Relaxed structures: amorphous Al0.9Ba0.1O1.45 on GaN

The learned potential PET-MAD made the insulator by melting and quenching. DFT then relaxed each cell, the stacks only partly.

A periodic stack with two interfaces, and hydrogen caps where the channel is cut (Al46Ba5Ga120H18N120O83), relaxed in r2SCAN:
392
Lattice="9.5674 5.5237 0 -9.5674 5.5237 0 0 0 47.6833" pbc="T T T"
Ga 0.005 5.528 0.021
Ga 3.182 5.511 0.015
Ga 6.351 5.493 0.055
Ga 9.519 5.513 0.053
Ga 1.579 8.306 0.325
N 3.234 7.414 0.547
N -0.001 1.834 0.63
N 3.142 1.837 0.646
N -3.169 1.854 0.57
N 1.594 4.565 0.596
N -4.765 4.683 0.609
N -3.186 7.416 0.627
N -1.579 4.619 0.66
N 4.752 4.631 0.697
N -0.003 7.361 0.695
N -1.611 10.113 0.671
N 1.557 10.136 0.7
Ga -3.18 1.845 2.558
Ga 0.001 1.85 2.576
Ga 3.177 1.846 2.574
Ga -7.976 4.625 2.643
Ga -4.778 4.624 2.563
Ga -1.598 4.604 2.586
Ga 1.593 4.585 2.567
Ga 4.782 4.6 2.611
Ga -3.193 7.37 2.573
Ga -0.02 7.357 2.642
Ga 3.216 7.363 2.598
Ga -1.596 10.122 2.605
N 0 0 3.237
N -4.784 2.762 3.237
N -1.595 2.762 3.237
N 1.595 2.762 3.237
N 4.784 2.762 3.237
N -6.378 5.524 3.237
N -3.189 5.524 3.237
N 0 5.524 3.237
N 3.189 5.524 3.237
N 6.378 5.524 3.237
N -1.595 8.286 3.237
N 1.595 8.286 3.237
Ga 0 0 5.194
Ga -4.784 2.762 5.194
Ga -1.595 2.762 5.194
Ga 1.595 2.762 5.194
Ga 4.784 2.762 5.194
Ga -6.378 5.524 5.194
Ga -3.189 5.524 5.194
Ga 0 5.524 5.194
Ga 3.189 5.524 5.194
Ga 6.378 5.524 5.194
Ga -1.595 8.286 5.194
Ga 1.595 8.286 5.194
N -3.189 1.841 5.834
N 0 1.841 5.834
N 3.189 1.841 5.834
N -7.973 4.603 5.834
N -4.784 4.603 5.834
N -1.595 4.603 5.834
N 1.595 4.603 5.834
N 4.784 4.603 5.834
N 7.973 4.603 5.834
N -3.189 7.365 5.834
N 0 7.365 5.834
N 3.189 7.365 5.834
Ga -3.189 1.841 7.791
Ga 0 1.841 7.791
Ga 3.189 1.841 7.791
Ga -7.973 4.603 7.791
Ga -4.784 4.603 7.791
Ga -1.595 4.603 7.791
Ga 1.595 4.603 7.791
Ga 4.784 4.603 7.791
Ga 7.973 4.603 7.791
Ga -3.189 7.365 7.791
Ga 0 7.365 7.791
Ga 3.189 7.365 7.791
N 0 0 8.432
N -4.784 2.762 8.432
N -1.595 2.762 8.432
N 1.595 2.762 8.432
N 4.784 2.762 8.432
N -6.378 5.524 8.432
N -3.189 5.524 8.432
N 0 5.524 8.432
N 3.189 5.524 8.432
N 6.378 5.524 8.432
N -1.595 8.286 8.432
N 1.595 8.286 8.432
Ga 0 0 10.389
Ga -4.784 2.762 10.389
Ga -1.595 2.762 10.389
Ga 1.595 2.762 10.389
Ga 4.784 2.762 10.389
Ga -6.378 5.524 10.389
Ga -3.189 5.524 10.389
Ga 0 5.524 10.389
Ga 3.189 5.524 10.389
Ga 6.378 5.524 10.389
Ga -1.595 8.286 10.389
Ga 1.595 8.286 10.389
N -3.189 1.841 11.029
N 0 1.841 11.029
N 3.189 1.841 11.029
N -7.973 4.603 11.029
N -4.784 4.603 11.029
N -1.595 4.603 11.029
N 1.595 4.603 11.029
N 4.784 4.603 11.029
N 7.973 4.603 11.029
N -3.189 7.365 11.029
N 0 7.365 11.029
N 3.189 7.365 11.029
H -3.189 1.841 12.049
H 0 1.841 12.049
H 3.189 1.841 12.049
H -7.973 4.603 12.049
H -1.595 4.603 12.049
H 4.784 4.603 12.049
H -3.189 7.365 12.049
H 0 7.365 12.049
H 3.189 7.365 12.049
H -3.189 1.841 16.009
H 0 1.841 16.009
H 3.189 1.841 16.009
H -7.973 4.603 16.009
H -1.595 4.603 16.009
H 4.784 4.603 16.009
H -3.189 7.365 16.009
H 0 7.365 16.009
H 3.189 7.365 16.009
N -3.189 1.841 17.029
N 0 1.841 17.029
N 3.189 1.841 17.029
N -7.973 4.603 17.029
N -4.784 4.603 17.029
N -1.595 4.603 17.029
N 1.595 4.603 17.029
N 4.784 4.603 17.029
N 7.973 4.603 17.029
N -3.189 7.365 17.029
N 0 7.365 17.029
N 3.189 7.365 17.029
Ga 0 0 17.669
Ga -4.784 2.762 17.669
Ga -1.595 2.762 17.669
Ga 1.595 2.762 17.669
Ga 4.784 2.762 17.669
Ga -6.378 5.524 17.669
Ga -3.189 5.524 17.669
Ga 0 5.524 17.669
Ga 3.189 5.524 17.669
Ga 6.378 5.524 17.669
Ga -1.595 8.286 17.669
Ga 1.595 8.286 17.669
N 0 0 19.626
N -4.784 2.762 19.626
N -1.595 2.762 19.626
N 1.595 2.762 19.626
N 4.784 2.762 19.626
N -6.378 5.524 19.626
N -3.189 5.524 19.626
N 0 5.524 19.626
N 3.189 5.524 19.626
N 6.378 5.524 19.626
N -1.595 8.286 19.626
N 1.595 8.286 19.626
Ga -3.189 1.841 20.266
Ga 0 1.841 20.266
Ga 3.189 1.841 20.266
Ga -7.973 4.603 20.266
Ga -4.784 4.603 20.266
Ga -1.595 4.603 20.266
Ga 1.595 4.603 20.266
Ga 4.784 4.603 20.266
Ga 7.973 4.603 20.266
Ga -3.189 7.365 20.266
Ga 0 7.365 20.266
Ga 3.189 7.365 20.266
N -3.189 1.841 22.223
N 0 1.841 22.223
N 3.189 1.841 22.223
N -7.973 4.603 22.223
N -4.784 4.603 22.223
N -1.595 4.603 22.223
N 1.595 4.603 22.223
N 4.784 4.603 22.223
N 7.973 4.603 22.223
N -3.189 7.365 22.223
N 0 7.365 22.223
N 3.189 7.365 22.223
Ga 0 0 22.863
Ga -4.784 2.762 22.863
Ga -1.595 2.762 22.863
Ga 1.595 2.762 22.863
Ga 4.784 2.762 22.863
Ga -6.378 5.524 22.863
Ga -3.189 5.524 22.863
Ga 0 5.524 22.863
Ga 3.189 5.524 22.863
Ga 6.378 5.524 22.863
Ga -1.595 8.286 22.863
Ga 1.595 8.286 22.863
N 0 0 24.82
N -4.784 2.762 24.82
N -1.595 2.762 24.82
N 1.595 2.762 24.82
N 4.784 2.762 24.82
N -6.378 5.524 24.82
N -3.189 5.524 24.82
N 0 5.524 24.82
N 3.189 5.524 24.82
N 6.378 5.524 24.82
N -1.595 8.286 24.82
N 1.595 8.286 24.82
Ga 4.787 4.595 25.439
Ga 0 7.359 25.44
Ga 3.2 7.372 25.445
Ga 0.007 1.839 25.47
Ga -3.195 1.853 25.454
Ga -7.971 4.608 25.491
Ga -4.793 4.606 25.477
Ga -1.617 4.601 25.482
Ga 1.599 4.589 25.48
Ga -6.37 7.362 25.514
Ga -3.188 7.364 25.497
Ga -1.586 10.126 25.456
N 0.024 1.82 27.411
N -3.203 1.865 27.399
N -4.82 4.597 27.399
N -1.663 4.576 27.44
N 4.805 4.603 27.359
N 0.01 7.317 27.363
N 3.223 7.377 27.386
N -1.577 10.129 27.413
N 1.624 4.557 27.456
N -6.332 7.356 27.472
N -3.152 7.375 27.462
N 1.578 10.108 27.463
Ga 6.385 5.543 27.946
Ga -1.58 2.731 28.033
Ga -0.026 5.444 27.992
Ga 3.223 5.525 27.964
Ga 1.597 8.243 27.966
Ga -1.548 8.287 28.031
Ga -4.769 2.8 28.065
Ga 9.565 5.522 28.075
Ga -4.743 8.304 28.115
Ga 1.622 2.702 28.152
Ga -6.355 5.518 28.186
Ga -3.263 5.54 28.154
O -1.554 2.37 29.836
O -0.154 5.405 29.804
O -3.947 5.641 29.83
O 6.429 5.614 29.8
O 3.673 5.809 29.777
O 1.674 7.704 29.798
O -0.993 8.296 29.826
O 1.525 2.343 29.943
O 4.963 3.211 29.89
O -4.96 2.921 30.019
O -6.678 5.422 29.959
O 9.402 5.504 30.047
Al 0.099 6.971 30.38
Al 4.97 4.83 30.499
Al 3.275 7.365 30.498
Al 7.787 6.256 30.771
Al -8.067 5.825 30.872
Al -4.213 4.333 30.997
Al -0.489 9.339 31.208
Al -1.375 3.346 31.306
Al 1.55 3.152 31.5
O -2.613 4.418 31.7
O 1.166 9.776 31.815
O 2.942 4.075 31.894
O 7.803 4.749 31.898
Ba -4.934 7.223 31.938
O -0.019 7.581 32.028
O 0.089 3.818 32.095
O -1.829 1.815 32.193
O 5.155 5.347 32.194
O 2.844 7.082 32.209
O 1.633 1.44 32.271
O -5.097 4.589 32.513
Al 1.516 8.241 32.677
Al 3.48 5.412 32.899
Al 6.542 4.7 33.171
O -3.33 8.555 33.467
Al -2.108 1.883 33.948
Al 1.178 1.318 33.972
Ba -1.052 5.279 33.958
Al -4.397 4.444 34.142
O 6.971 5.803 34.447
O 1.349 8.291 34.385
O -3.03 3.291 34.453
O -0.42 1.962 34.613
O 3.455 5.107 34.555
O -3.558 5.991 34.685
O 1.995 2.66 34.795
O -8.277 5.378 34.823
Al -3.331 7.764 35.042
O -5.654 4.08 35.347
Al 2.194 9.558 35.386
Al 3.316 3.683 35.534
O -1.566 8.034 35.585
Al 0.179 7.77 35.673
Al 0.575 2.769 35.944
O 4.854 2.918 35.895
O 0.608 6.162 35.943
O -0.545 3.97 36.523
Ba 8.546 5.304 36.548
O 1.081 8.914 36.783
O 2.213 4.013 36.985
O 0.847 1.588 37.195
Ba -3.286 4.294 37.176
Al 0.612 5.1 37.337
Al 1.604 2.56 38.445
Al 1.104 8.342 38.495
O 0.396 6.683 38.557
O 0.917 4.15 38.989
O 5.486 7.7 39.042
O -1.571 4.771 39.083
O -5.175 4.93 39.115
Ba 3.566 5.198 39.133
O 2.697 8.065 39.066
O 3.129 2.183 39.203
O 0.02 9.645 39.224
O 7.215 5.447 39.46
Al -5.387 3.252 39.577
O 0.286 1.871 39.699
Al -0.723 6.099 39.803
Al -0.551 3.494 39.883
Al -6.012 6.212 39.943
Al -9.138 5.688 40.066
Al 6.591 6.961 40.2
Al -1.589 9.556 40.328
O -1.365 7.587 40.484
O -7.533 5.483 40.739
O -1.938 2.802 40.905
O -0.196 4.932 41.317
O -5.193 3.185 41.363
O 8.927 5.293 41.403
O 2.639 6.031 41.53
O -2.961 9.074 41.473
O -5.41 6.239 41.641
O 5.604 6.28 41.598
O -2.864 5.491 41.772
Al -2.461 7.319 41.909
Al 3.996 7.025 42.128
Al -4.462 4.743 42.162
Al -1.756 4.016 42.337
Al 1.167 5.53 42.383
Al -6.939 5.6 42.43
Al 6.177 4.856 42.579
Al -0.569 0.71 42.88
O -0.679 2.443 43.183
O -5.871 4.635 43.436
O -8.377 6.002 43.44
O -3.492 3.7 43.46
O 4.837 4.544 43.548
O -1.947 7.503 43.506
O 7.684 5.239 43.615
O 0.759 6.763 43.657
O 1.438 4.361 43.782
O 3.715 7.335 43.816
O -1.214 4.769 43.956
Al -5.136 3.284 44.29
Al 0.019 3.412 44.548
Al -0.979 6.633 44.649
Al 1.768 5.808 44.827
Al -2.649 4.159 45.043
Al 4.664 4.444 45.217
Al -8.244 6.205 45.217
Al -1.663 10.003 45.207
O 1.161 2.411 45.695
O -1.416 3.098 45.81
O -4.289 3.354 45.833
O 3.232 5.484 45.827
O 9.334 5.46 45.838
O -1.226 8.375 45.831
O 4.4 2.919 45.948
O 6.32 4.999 45.938
O -6.917 5.411 45.938
O -2.622 5.725 45.857
O 0.313 5.855 45.916
Ga 1.587 2.72 47.553
Ga -1.547 2.789 47.629
Ga -4.697 2.875 47.597
Ga -3.135 5.607 47.618
Ga -1.581 8.28 47.649
Ga 4.742 2.762 47.678
Ga -6.401 5.542 47.651

A periodic stack with two interfaces, and hydrogen caps where the channel is cut (Al46Ba5Ga120H18N120O83), relaxed in r2SCAN:
392
Lattice="9.5674 5.5237 0 -9.5674 5.5237 0 0 0 47.2857" pbc="T T T"
Ga -1.607 2.699 0.029
Ga -6.375 5.491 0.017
Ga -0.013 5.518 0.001
Ga 3.151 5.511 0.011
Ga 1.571 2.755 0.072
Ga -9.535 5.522 0.055
Ga 1.6 8.269 0.075
Ga -1.592 8.295 0.201
N -4.78 4.569 0.612
N -1.624 4.579 0.589
N 4.729 4.595 0.65
N 7.979 4.616 0.604
N -6.386 7.335 0.642
N 3.198 7.347 0.632
N -3.221 7.391 0.582
N 0 1.827 0.69
N 1.567 4.587 0.692
N 6.398 7.286 0.663
N -0.012 7.387 0.705
N 1.616 10.105 0.671
Ga -0.001 1.846 2.618
Ga -7.965 4.602 2.613
Ga -4.784 4.591 2.568
Ga -1.598 4.598 2.568
Ga 1.595 4.603 2.609
Ga 4.776 4.605 2.583
Ga 7.968 4.621 2.593
Ga -6.379 7.361 2.591
Ga -3.207 7.365 2.591
Ga 0.006 7.365 2.639
Ga 3.201 7.36 2.583
Ga 6.379 7.351 2.581
N 0 0 3.237
N -4.784 2.762 3.237
N -1.595 2.762 3.237
N 1.595 2.762 3.237
N 4.784 2.762 3.237
N -6.378 5.524 3.237
N -3.189 5.524 3.237
N 0 5.524 3.237
N 3.189 5.524 3.237
N 6.378 5.524 3.237
N -1.595 8.286 3.237
N 1.595 8.286 3.237
Ga 0 0 5.194
Ga -4.784 2.762 5.194
Ga -1.595 2.762 5.194
Ga 1.595 2.762 5.194
Ga 4.784 2.762 5.194
Ga -6.378 5.524 5.194
Ga -3.189 5.524 5.194
Ga 0 5.524 5.194
Ga 3.189 5.524 5.194
Ga 6.378 5.524 5.194
Ga -1.595 8.286 5.194
Ga 1.595 8.286 5.194
N -3.189 1.841 5.834
N 0 1.841 5.834
N 3.189 1.841 5.834
N -7.973 4.603 5.834
N -4.784 4.603 5.834
N -1.595 4.603 5.834
N 1.595 4.603 5.834
N 4.784 4.603 5.834
N 7.973 4.603 5.834
N -3.189 7.365 5.834
N 0 7.365 5.834
N 3.189 7.365 5.834
Ga -3.189 1.841 7.792
Ga 0 1.841 7.792
Ga 3.189 1.841 7.792
Ga -7.973 4.603 7.792
Ga -4.784 4.603 7.792
Ga -1.595 4.603 7.792
Ga 1.595 4.603 7.792
Ga 4.784 4.603 7.792
Ga 7.973 4.603 7.792
Ga -3.189 7.365 7.792
Ga 0 7.365 7.792
Ga 3.189 7.365 7.792
N 0 0 8.432
N -4.784 2.762 8.432
N -1.595 2.762 8.432
N 1.595 2.762 8.432
N 4.784 2.762 8.432
N -6.378 5.524 8.432
N -3.189 5.524 8.432
N 0 5.524 8.432
N 3.189 5.524 8.432
N 6.378 5.524 8.432
N -1.595 8.286 8.432
N 1.595 8.286 8.432
Ga 0 0 10.389
Ga -4.784 2.762 10.389
Ga -1.595 2.762 10.389
Ga 1.595 2.762 10.389
Ga 4.784 2.762 10.389
Ga -6.378 5.524 10.389
Ga -3.189 5.524 10.389
Ga 0 5.524 10.389
Ga 3.189 5.524 10.389
Ga 6.378 5.524 10.389
Ga -1.595 8.286 10.389
Ga 1.595 8.286 10.389
N -3.189 1.841 11.029
N 0 1.841 11.029
N 3.189 1.841 11.029
N -7.973 4.603 11.029
N -4.784 4.603 11.029
N -1.595 4.603 11.029
N 1.595 4.603 11.029
N 4.784 4.603 11.029
N 7.973 4.603 11.029
N -3.189 7.365 11.029
N 0 7.365 11.029
N 3.189 7.365 11.029
H -3.189 1.841 12.049
H 0 1.841 12.049
H 3.189 1.841 12.049
H -7.973 4.603 12.049
H -1.595 4.603 12.049
H 4.784 4.603 12.049
H -3.189 7.365 12.049
H 0 7.365 12.049
H 3.189 7.365 12.049
H -3.189 1.841 16.009
H 0 1.841 16.009
H 3.189 1.841 16.009
H -7.973 4.603 16.009
H -1.595 4.603 16.009
H 4.784 4.603 16.009
H -3.189 7.365 16.009
H 0 7.365 16.009
H 3.189 7.365 16.009
N -3.189 1.841 17.029
N 0 1.841 17.029
N 3.189 1.841 17.029
N -7.973 4.603 17.029
N -4.784 4.603 17.029
N -1.595 4.603 17.029
N 1.595 4.603 17.029
N 4.784 4.603 17.029
N 7.973 4.603 17.029
N -3.189 7.365 17.029
N 0 7.365 17.029
N 3.189 7.365 17.029
Ga 0 0 17.669
Ga -4.784 2.762 17.669
Ga -1.595 2.762 17.669
Ga 1.595 2.762 17.669
Ga 4.784 2.762 17.669
Ga -6.378 5.524 17.669
Ga -3.189 5.524 17.669
Ga 0 5.524 17.669
Ga 3.189 5.524 17.669
Ga 6.378 5.524 17.669
Ga -1.595 8.286 17.669
Ga 1.595 8.286 17.669
N 0 0 19.626
N -4.784 2.762 19.626
N -1.595 2.762 19.626
N 1.595 2.762 19.626
N 4.784 2.762 19.626
N -6.378 5.524 19.626
N -3.189 5.524 19.626
N 0 5.524 19.626
N 3.189 5.524 19.626
N 6.378 5.524 19.626
N -1.595 8.286 19.626
N 1.595 8.286 19.626
Ga -3.189 1.841 20.266
Ga 0 1.841 20.266
Ga 3.189 1.841 20.266
Ga -7.973 4.603 20.266
Ga -4.784 4.603 20.266
Ga -1.595 4.603 20.266
Ga 1.595 4.603 20.266
Ga 4.784 4.603 20.266
Ga 7.973 4.603 20.266
Ga -3.189 7.365 20.266
Ga 0 7.365 20.266
Ga 3.189 7.365 20.266
N -3.189 1.841 22.223
N 0 1.841 22.223
N 3.189 1.841 22.223
N -7.973 4.603 22.223
N -4.784 4.603 22.223
N -1.595 4.603 22.223
N 1.595 4.603 22.223
N 4.784 4.603 22.223
N 7.973 4.603 22.223
N -3.189 7.365 22.223
N 0 7.365 22.223
N 3.189 7.365 22.223
Ga 0 0 22.863
Ga -4.784 2.762 22.863
Ga -1.595 2.762 22.863
Ga 1.595 2.762 22.863
Ga 4.784 2.762 22.863
Ga -6.378 5.524 22.863
Ga -3.189 5.524 22.863
Ga 0 5.524 22.863
Ga 3.189 5.524 22.863
Ga 6.378 5.524 22.863
Ga -1.595 8.286 22.863
Ga 1.595 8.286 22.863
N 0 0 24.82
N -4.784 2.762 24.82
N -1.595 2.762 24.82
N 1.595 2.762 24.82
N 4.784 2.762 24.82
N -6.378 5.524 24.82
N -3.189 5.524 24.82
N 0 5.524 24.82
N 3.189 5.524 24.82
N 6.378 5.524 24.82
N -1.595 8.286 24.82
N 1.595 8.286 24.82
Ga -3.178 1.853 25.449
Ga 4.781 4.599 25.44
Ga -1.584 10.123 25.436
Ga 0.001 1.843 25.49
Ga -4.788 4.61 25.477
Ga -1.595 4.611 25.473
Ga 1.595 4.614 25.465
Ga -6.381 7.361 25.477
Ga -3.195 7.363 25.48
Ga 0.003 7.365 25.462
Ga 3.189 7.373 25.487
Ga 1.594 10.125 25.462
N 3.176 1.849 27.413
N -3.128 1.873 27.388
N -4.795 4.623 27.411
N -1.576 4.643 27.407
N 4.8 4.625 27.363
N 1.612 4.665 27.413
N -3.201 7.378 27.437
N 0.005 7.379 27.409
N -1.563 10.118 27.369
N 1.572 10.115 27.376
N 0.021 1.856 27.483
N 3.205 7.404 27.477
Ga 6.422 5.525 27.892
Ga -4.734 2.806 28.033
Ga 3.23 5.55 28.039
Ga -1.601 8.282 28.007
Ga -1.556 2.819 28.088
Ga 1.626 2.805 28.052
Ga 4.77 2.779 28.069
Ga -9.549 5.514 28.056
Ga -6.403 5.525 28.098
Ga -3.203 5.541 28.108
Ga 0.001 5.567 28.057
Ga 1.581 8.311 28.086
O -4.285 2.525 29.844
O 4.505 2.88 29.846
O -6.769 5.344 29.826
O 6.545 5.443 29.766
O -1.424 3.224 29.949
O 1.589 3.351 29.854
O -3.301 5.331 29.887
O 3.606 5.496 29.911
O -1.502 8.356 29.89
O -0.111 10.735 29.916
O -0.011 5.721 29.983
O 1.276 8.344 29.951
Al 5.123 6.355 30.442
Al -1.656 10.069 30.523
Al -3.095 3.746 30.604
Al 3.214 3.789 30.575
Al 1.492 10.074 30.607
Al 0.076 3.981 30.661
Al -0.106 7.411 30.69
Ba -3.886 7.361 32.007
O 5.293 6.313 32.099
O -2.069 9.838 32.205
O 3.243 3.497 32.261
O -3.187 3.868 32.275
O 0.456 3.896 32.309
O 1.436 10.062 32.291
O -0.375 7.658 32.367
O -1.454 1.301 32.865
O -5.548 5.616 32.948
Al 6.72 5.834 32.978
Al 1.819 3.241 33.266
Al -7.22 5.487 33.425
Al -0.987 8.934 33.436
Al -4.223 4.561 33.468
O 1.379 1.518 33.682
Ba 3.516 6.489 33.95
O -3.098 5.795 34.098
Al -0.347 1.021 34.158
Ba -1.023 4.363 34.445
O 5.96 5.303 34.427
O -0.274 10.271 34.447
O 1.849 4.319 34.646
O -2.202 8.28 34.555
O -4.791 3.422 34.653
O -7.166 4.707 35.035
O -1.061 1.968 35.448
Al 6.381 4.002 35.474
Al -3.214 6.848 35.486
O -4.388 8.25 35.727
Al -5.586 4.44 35.843
Al 0.821 9.915 35.873
O 0.616 8.221 36.204
O -4.7 5.913 36.276
Al 2.189 4.494 36.391
O 3.332 5.863 36.404
Al -2.234 2.165 36.702
O -2.537 3.845 36.834
O -1.809 6.502 36.804
O 2.526 2.773 36.88
O 7.063 4.358 36.995
O 0.704 5.257 37.046
O -8.78 5.708 36.959
O 5.818 6.784 37.046
Al -0.028 6.887 37.023
Al -5.399 7.475 37.021
Al 4.133 7.14 37.247
O 3.579 8.854 37.16
Al 1.643 1.415 37.786
Al -2.074 5.035 37.959
Al 6.755 5.588 38.115
O -1.681 1.451 38.279
O -6.343 6.286 38.277
O -4.369 7.856 38.421
O 0.092 6.911 38.842
Al 3.182 9.064 38.892
O -0.779 4.24 38.969
O 2.554 4.844 39.035
O 3.886 7.293 39.031
Al -2.743 7.718 39.021
Al 0.813 5.185 39.116
O -3.044 5.907 39.132
O 0.847 1.996 39.247
O -1.526 9.104 39.292
Al -0.802 2.497 39.397
Al -4.903 6.22 39.382
O 1.583 9.291 39.518
O 5.818 5.228 39.663
Al 3.931 5.625 39.735
Al 0.091 8.46 39.708
O -5.296 4.487 39.873
Al 6.921 4.199 40.79
O -2.936 7.963 40.791
O -1.662 2.236 40.904
O -5.395 7.08 40.891
O 0.835 5.3 41.002
Ba -7.631 6.112 41.08
Ba -4.237 2.68 41.276
O 3.72 5.953 41.42
O -0.068 8.07 41.478
O 8.352 5.032 41.597
Al -4.237 7.823 41.935
Al 2.317 5.198 42.069
Al -0.031 6.402 42.092
Al -1.321 1.197 42.212
O 5.862 3.974 42.493
Al -0.281 9.384 42.663
O 2.673 3.776 43.026
O -1.442 6.066 42.952
O 0.101 1.589 43.108
O 1.341 9.9 43.122
O 1.454 6.397 43.157
O -4.256 6.569 43.243
O 6.884 6.513 43.392
O -3.108 3.782 43.469
Al -2.818 5.47 43.691
Al 6.723 4.697 43.891
O -1.323 9.364 44.033
Al -2.997 2.388 44.49
Al 2.818 3.714 44.706
Al 0.14 1.777 44.791
Al -5.013 6.497 44.806
Al 1.681 10.031 44.782
Al 1.493 6.576 44.857
O 4.159 2.62 45.399
O -6.362 5.417 45.353
O -3.474 5.807 45.441
O -1.441 2.356 45.479
O 1.431 2.823 45.483
O 6.093 4.859 45.505
O 2.791 5.38 45.459
O 5.172 7.922 45.498
O 1.698 8.332 45.482
O -9.056 5.686 45.555
O 0.055 5.966 45.578
Ga 4.729 2.813 47.226
Ga -3.202 5.509 47.236
Ga 6.32 5.479 47.157
Ga 4.826 8.221 47.216
